Relaxed structures from a DFT study of these cases:
- pseudomorphic Ni on Re(0001)
- Ni (Fm-3m)

They can include metastable forms and reference structures, such as a clean host or a free molecule. Learned potentials proposed many of the starting structures, and made any amorphous part.

Whole layers (NiRe8, net moment 0.9 μB), relaxed in r2SCAN+rVV10 with the first 2 atoms held:
9
Lattice="2.7515 0 0 1.3758 2.3829 0 0 0 37.6" pbc="T T F"
Re 0 0 2
Re 2.752 1.589 4.226
Re 0 0 6.486
Re 2.751 1.589 8.679
Re 2.751 0 10.944
Re 2.75 1.589 13.137
Re 2.75 0.001 15.406
Re 2.75 1.589 17.561
Ni 2.75 0.001 19.543

Whole layers (NiRe8, net moment 0.8 μB), relaxed in r2SCAN+rVV10 with the first 2 atoms held:
9
Lattice="2.7515 0 0 1.3758 2.3829 0 0 0 37.6" pbc="T T F"
Re 0 0 2
Re 2.752 1.589 4.226
Re 0 0 6.485
Re 2.752 1.589 8.679
Re 0 0 10.939
Re 2.752 1.589 13.139
Re 2.752 0.001 15.39
Re 2.752 1.589 17.587
Ni 1.376 0.795 19.585

Whole layers (NiRe8), relaxed in PBEsol with the first 2 atoms held:
9
Lattice="2.7509 0 0 1.3755 2.3824 0 0 0 37.5917" pbc="T T F"
Re 0 0 2
Re 2.751 1.588 4.225
Re 0 0 6.471
Re 2.751 1.588 8.67
Re 1.376 2.382 10.914
Re 2.751 1.588 13.121
Re 1.376 2.382 15.357
Re 2.751 1.588 17.544
Ni 1.376 2.382 19.47

Whole layers (NiRe8), relaxed in rev-vdW-DF2 with the first 2 atoms held:
9
Lattice="2.7676 0 0 1.3838 2.3968 0 0 0 37.82" pbc="T T F"
Re 0 0 2.012
Re 2.768 1.598 4.251
Re 0 0 6.512
Re 2.768 1.598 8.717
Re 0 0 10.979
Re 2.768 1.598 13.193
Re 0 0 15.446
Re 2.768 1.598 17.64
Ni 0 0 19.588

Whole layers (NiRe8, net moment 0.3 μB), relaxed in RPBE with the first 2 atoms held:
9
Lattice="2.7849 0 0 1.3924 2.4118 0 0 0 38.0565" pbc="T T F"
Re 0 0 2.024
Re 2.785 1.608 4.278
Re 0 0 6.555
Re 2.785 1.608 8.778
Re 1.393 2.411 11.057
Re 2.785 1.607 13.287
Re 1.393 2.411 15.562
Re 2.785 1.607 17.765
Ni 1.393 2.411 19.749

Whole layers (Ni2Re8, net moment 1.6 μB), relaxed in r2SCAN+rVV10 with the first 2 atoms held:
10
Lattice="2.7515 0 0 1.3758 2.3829 0 0 0 37.6" pbc="T T F"
Re 0 0 2
Re 2.752 1.589 4.226
Re 2.751 0 6.486
Re 2.752 1.589 8.677
Re 0 0 10.944
Re 2.753 1.589 13.133
Re 0.002 0 15.41
Re 2.753 1.589 17.563
Ni 0.002 0 19.592
Ni 1.378 0.794 21.431

Whole layers (Ni2Re8, net moment 1.5 μB), relaxed in r2SCAN+rVV10 with the first 2 atoms held:
10
Lattice="2.7515 0 0 1.3758 2.3829 0 0 0 37.6" pbc="T T F"
Re 0 0 2
Re 2.752 1.589 4.226
Re 2.751 0.001 6.486
Re 2.752 1.589 8.677
Re 0.001 0.001 10.944
Re 2.753 1.589 13.136
Re 0.002 0.001 15.411
Re 2.754 1.589 17.565
Ni 0.002 0.001 19.579
Ni 2.754 1.59 21.413

Whole layers (Ni2Re8, net moment 0.9 μB), relaxed in PBEsol with the first 2 atoms held:
10
Lattice="2.7509 0 0 1.3755 2.3824 0 0 0 37.5917" pbc="T T F"
Re 0 0 2
Re 2.751 1.588 4.225
Re 0 0 6.472
Re 2.75 1.588 8.669
Re 2.75 0 10.914
Re 2.749 1.588 13.122
Re 2.749 0 15.363
Re 2.749 1.588 17.544
Ni 2.748 0 19.52
Ni 2.748 1.588 21.351

Whole layers (Ni2Re8, net moment 0.9 μB), relaxed in rev-vdW-DF2 with the first 2 atoms held:
10
Lattice="2.7676 0 0 1.3838 2.3968 0 0 0 37.82" pbc="T T F"
Re 0 0 2.012
Re 2.768 1.598 4.251
Re 0 0 6.513
Re 2.768 1.598 8.717
Re 0 0 10.98
Re 2.767 1.598 13.193
Re 2.767 0 15.453
Re 2.767 1.598 17.64
Ni 2.767 0 19.635
Ni 2.767 1.598 21.495

Whole layers (Ni2Re8, net moment 1.1 μB), relaxed in RPBE with the first 2 atoms held:
10
Lattice="2.7849 0 0 1.3924 2.4118 0 0 0 38.0565" pbc="T T F"
Re 0 0 2.024
Re 2.785 1.608 4.278
Re 0 0 6.556
Re 2.785 1.608 8.777
Re 0 0 11.059
Re 2.785 1.608 13.287
Re 0 0 15.568
Re 2.785 1.608 17.764
Ni 0 0 19.798
Ni 2.785 1.608 21.714

Whole layers (Ni3Re8, net moment 2.2 μB), relaxed in r2SCAN+rVV10 with the first 2 atoms held:
11
Lattice="2.7515 0 0 1.3758 2.3829 0 0 0 37.6" pbc="T T F"
Re 0 0 2
Re 2.752 1.589 4.226
Re 0 0 6.481
Re 2.752 1.588 8.684
Re 0.001 0 10.934
Re 2.753 1.588 13.148
Re 1.377 2.382 15.391
Re 2.753 1.588 17.576
Ni 1.377 2.382 19.563
Ni 2.753 1.588 21.468
Ni 1.377 2.382 23.263

Whole layers (Ni3Re8, net moment 2.3 μB), relaxed in r2SCAN+rVV10 with the first 2 atoms held:
11
Lattice="2.7515 0 0 1.3758 2.3829 0 0 0 37.6" pbc="T T F"
Re 0 0 2
Re 2.752 1.589 4.226
Re 2.751 0 6.485
Re 2.749 1.589 8.68
Re 2.748 0 10.943
Re 2.746 1.589 13.139
Re 2.745 0.001 15.406
Re 2.745 1.589 17.567
Ni 2.745 0.001 19.587
Ni 2.744 1.59 21.488
Ni 1.369 0.795 23.302

Whole layers (Ni3Re8, net moment 1.7 μB), relaxed in PBEsol with the first 2 atoms held:
11
Lattice="2.7509 0 0 1.3755 2.3824 0 0 0 37.5917" pbc="T T F"
Re 0 0 2
Re 2.751 1.588 4.225
Re 0.001 0 6.473
Re 2.752 1.588 8.67
Re 1.378 2.382 10.917
Re 2.754 1.588 13.122
Re 1.379 2.382 15.364
Re 2.754 1.588 17.541
Ni 1.379 2.382 19.528
Ni 2.755 1.588 21.414
Ni 1.379 0.794 23.192

Whole layers (Ni3Re8, net moment 1.7 μB), relaxed in rev-vdW-DF2 with the first 2 atoms held:
11
Lattice="2.7676 0 0 1.3838 2.3968 0 0 0 37.82" pbc="T T F"
Re 0 0 2.012
Re 2.768 1.598 4.251
Re 2.767 0 6.513
Re 2.767 1.598 8.718
Re 2.767 0 10.981
Re 2.767 1.598 13.193
Re 2.767 0 15.452
Re 2.767 1.598 17.636
Ni 2.767 0 19.642
Ni 2.767 1.598 21.549
Ni 1.383 0.799 23.353

Whole layers (Ni3Re8, net moment 1.9 μB), relaxed in RPBE with the first 2 atoms held:
11
Lattice="2.7849 0 0 1.3924 2.4118 0 0 0 38.0565" pbc="T T F"
Re 0 0 2.024
Re 2.785 1.608 4.278
Re 0.001 0 6.556
Re 2.786 1.608 8.779
Re 0.002 0 11.06
Re 2.787 1.608 13.289
Re 0.003 0 15.569
Re 2.788 1.608 17.764
Ni 1.396 2.412 19.81
Ni 2.789 1.608 21.777
Ni 1.397 0.804 23.631

Whole layers (NiRe8), relaxed in r2SCAN+rVV10 with the first 2 atoms held:
9
Lattice="2.7515 0 0 1.3758 2.3829 0 0 0 37.6" pbc="T T F"
Re 0 0 2
Re 2.752 1.589 4.226
Re 0 0 6.477
Re 2.751 1.589 8.693
Re 0 0 10.921
Re 2.751 1.589 13.177
Re 0 0 15.344
Ni 2.751 1.589 17.409
Re 0 0 19.401

Whole layers (NiRe8, net moment 0.4 μB), relaxed in r2SCAN+rVV10 with the first 2 atoms held:
9
Lattice="2.7515 0 0 1.3758 2.3829 0 0 0 37.6" pbc="T T F"
Re 0 0 2
Re 2.752 1.589 4.226
Re 0 0 6.474
Re 2.752 1.589 8.695
Re 0 0 10.915
Re 2.752 1.589 13.182
Re 0 0 15.338
Ni 2.752 1.589 17.422
Re 1.376 0.795 19.425

Whole layers (NiRe8), relaxed in PBEsol with the first 2 atoms held:
9
Lattice="2.7509 0 0 1.3755 2.3824 0 0 0 37.5917" pbc="T T F"
Re 0 0 2
Re 2.751 1.588 4.225
Re 1.376 2.382 6.469
Re 2.751 1.588 8.682
Re 1.376 2.382 10.906
Re 2.752 1.587 13.155
Re 1.376 2.381 15.322
Ni 2.752 1.587 17.383
Re 1.376 2.381 19.371

Whole layers (NiRe8), relaxed in rev-vdW-DF2 with the first 2 atoms held:
9
Lattice="2.7676 0 0 1.3838 2.3968 0 0 0 37.82" pbc="T T F"
Re 0 0 2.012
Re 2.768 1.598 4.251
Re 0 0 6.505
Re 2.768 1.598 8.73
Re 0 0 10.964
Re 2.768 1.598 13.227
Re 0 0 15.403
Ni 2.768 1.598 17.481
Re 0 0 19.486

Whole layers (NiRe8), relaxed in RPBE with the first 2 atoms held:
9
Lattice="2.7849 0 0 1.3924 2.4118 0 0 0 38.0565" pbc="T T F"
Re 0 0 2.024
Re 2.785 1.608 4.278
Re 0 0 6.55
Re 2.785 1.608 8.791
Re 2.785 0 11.043
Re 2.785 1.608 13.325
Re 2.785 0.001 15.514
Ni 2.785 1.608 17.629
Re 2.785 0.001 19.663
